Relaxed surfaces of ZnBiF7 (Imma)

Miller indices refer to the conventional cell with roughly a = 7.3 Å, b = 11.5 Å, c = 6.8 Å. A slab's termination, or an adsorbate's site, needn't be the most stable one. Unless it was free, the lattice is the bulk crystal's, which may come from another functional.

A (010) slab (6 Bi, 42 F and 6 Zn atoms), relaxed in r2SCAN+rVV10 with the first 32 atoms held:
54
Lattice="7.2821 0 0 0 6.6343 0 0 0 34.6944" pbc="T T F"
F 1.426 3.534 13.018
F 5.856 3.534 13.018
F 2.215 6.417 13.018
F 5.067 6.417 13.018
F 0 1.376 14.16
F 3.641 1.941 14.16
Bi 3.641 0 14.453
Bi 0 3.317 14.453
F 3.641 4.693 14.746
F 0 5.258 14.746
F 2.215 0.217 15.887
F 5.067 0.217 15.887
F 1.426 3.1 15.887
F 5.856 3.1 15.887
F 0 1.139 17.347
Zn 1.821 1.659 17.347
Zn 5.462 1.659 17.347
F 3.641 2.178 17.347
F 2.215 0.217 18.807
F 5.067 0.217 18.807
F 1.426 3.1 18.807
F 5.856 3.1 18.807
F 3.641 4.693 19.948
F 0 5.258 19.948
Bi 3.641 0 20.241
Bi 0 3.317 20.241
F 0 1.376 20.535
F 3.641 1.941 20.535
F 1.426 3.534 21.676
F 5.856 3.534 21.676
F 2.215 6.417 21.676
F 5.067 6.417 21.676
F 1.485 2.337 7.675
F 5.797 2.337 7.675
F 0 4.78 8.295
Bi 0 2.884 8.841
F 0 1.196 9.878
F 1.421 3.517 10.253
F 5.861 3.517 10.253
F 3.641 4.972 11.229
Zn 1.776 4.951 11.543
Zn 5.506 4.951 11.543
F 0 5.602 11.591
F 0 5.602 23.104
Zn 1.776 4.951 23.151
Zn 5.506 4.951 23.151
F 3.641 4.972 23.465
F 1.421 3.517 24.441
F 5.861 3.517 24.441
F 0 1.196 24.817
Bi 0 2.884 25.854
F 0 4.78 26.4
F 1.485 2.337 27.02
F 5.797 2.337 27.02

A (101) slab (6 Bi, 42 F and 6 Zn atoms), relaxed in r2SCAN+rVV10 with the first 23 atoms held:
54
Lattice="7.6005 0 0 -1.2165 7.5025 0 0 0 28.9975" pbc="T T F"
F 5.893 2.46 11.959
F 0.824 0.516 12.134
F 3.569 4.647 12.134
F 0.944 3.322 12.448
F 6.321 5.214 12.448
F 3.318 1.686 12.769
F 4.325 7.296 12.769
Bi 1.448 1.701 13.569
Zn 5.248 1.701 13.569
Bi 4.64 5.453 13.569
F 7.178 1.717 14.369
F 4.955 3.609 14.369
F 1.952 0.08 14.69
F 2.959 5.691 14.69
F 2.071 2.887 15.004
F 5.71 6.258 15.004
F 4.602 0.943 15.179
Zn 2.287 7.154 16.021
F 1.188 5.863 16.863
F 0.081 0.548 17.038
F 3.72 3.918 17.038
F 2.832 1.115 17.353
F 3.839 6.725 17.353
F 0.629 1.496 7.204
F 4.568 4.612 7.204
F 3.417 1.999 7.334
F 4.618 7.444 7.334
F 1.534 4.169 7.899
F -0.538 5.932 7.899
Bi 1.876 2.224 8.532
Bi 5.087 5.959 8.532
Zn 1.189 5.863 8.934
F 2.219 0.307 9.243
F 3.14 5.991 9.243
F 0.245 2.436 9.751
F 5.557 4.383 9.751
F 2.948 2.944 10.015
F 5.626 7.133 10.015
F 0.565 5.13 10.528
Zn -0.608 3.752 11.12
F 0.815 3.198 17.682
F 6.219 5.067 17.682
Bi 1.153 1.352 18.475
Zn 0.543 5.104 18.475
Bi 4.342 5.106 18.475
F 2.469 5.116 19.276
F 0.247 7.008 19.276
F 7.089 1.591 19.624
F 4.844 3.501 19.624
F 2.232 2.185 19.887
F 4.992 6.304 19.887
F -0.1 4.349 20.11
Zn 6.416 3.074 20.913
F 5.776 2.321 22.344

A (101) slab (10 Bi, 70 F and 10 Zn atoms), relaxed in r2SCAN+rVV10 with the first 36 atoms held:
90
Lattice="7.6005 0 0 -1.2165 7.5025 0 0 0 38.8059" pbc="T T F"
F 1.952 0.08 14.69
F 2.959 5.691 14.69
F 2.071 2.887 15.004
F 5.71 6.258 15.004
F 4.602 0.943 15.179
Zn 2.287 7.154 16.021
F 1.188 5.863 16.863
F 0.081 0.548 17.038
F 3.72 3.918 17.038
F 2.832 1.115 17.353
F 3.839 6.725 17.353
F 0.836 3.196 17.673
F 6.213 5.088 17.673
Bi 1.151 1.353 18.473
Zn 0.543 5.104 18.473
Bi 4.343 5.104 18.473
F 2.473 5.12 19.273
F 0.25 7.012 19.273
F 7.071 1.591 19.594
F 4.847 3.483 19.594
F 2.222 2.158 19.908
F 4.967 6.29 19.908
F -0.103 4.346 20.083
Zn 6.399 3.054 20.925
F 5.3 1.763 21.768
F 2.976 3.95 21.943
F -0.985 7.321 21.943
F 0.35 2.625 22.257
F 5.727 4.517 22.257
F 2.725 0.989 22.578
F 3.732 6.599 22.578
Bi 0.855 1.004 23.377
Zn 4.655 1.004 23.377
Bi 4.047 4.756 23.377
F 6.585 1.02 24.177
F 4.361 2.912 24.177
F 0.665 1.521 7.209
F 4.587 4.651 7.209
F 3.451 2.029 7.352
F 4.642 7.483 7.352
F 1.558 4.194 7.917
F -0.518 5.961 7.917
Bi 1.905 2.247 8.544
Bi 5.106 5.991 8.544
Zn 1.207 5.885 8.955
F 2.244 0.329 9.254
F 3.157 6.019 9.254
F 0.27 2.458 9.758
F 5.575 4.411 9.758
F 2.972 2.964 10.031
F 5.642 7.159 10.031
F 0.583 5.151 10.55
Zn -0.592 3.77 11.126
F 5.902 2.47 11.93
F 0.854 0.516 12.121
F 3.565 4.677 12.121
F 0.953 3.325 12.469
F 6.322 5.224 12.469
F 3.328 1.693 12.765
F 4.33 7.307 12.765
Bi 1.456 1.699 13.568
Zn 5.253 1.708 13.558
Bi 4.636 5.461 13.568
F 7.177 1.707 14.351
F 4.945 3.607 14.351
F 2.364 4.987 24.497
F 0.136 6.883 24.497
F 1.477 2.189 24.814
F 5.116 5.56 24.814
F 4.005 0.24 24.982
Zn 1.689 6.451 25.824
F 0.595 5.165 26.679
F 3.137 3.205 26.883
F 5.854 7.361 26.883
F 2.228 0.417 27.143
F 3.247 6.017 27.143
F 0.224 2.51 27.508
F 5.634 4.374 27.508
Bi 0.571 0.663 28.297
Zn -0.043 4.415 28.299
Bi 3.755 4.421 28.297
F 1.883 4.438 29.096
F -0.329 6.32 29.096
F 6.529 0.915 29.473
F 4.266 2.84 29.473
F 1.681 1.497 29.685
F 4.401 5.65 29.685
F 6.926 3.674 29.946
Zn 5.843 2.401 30.752
F 5.199 1.643 32.179
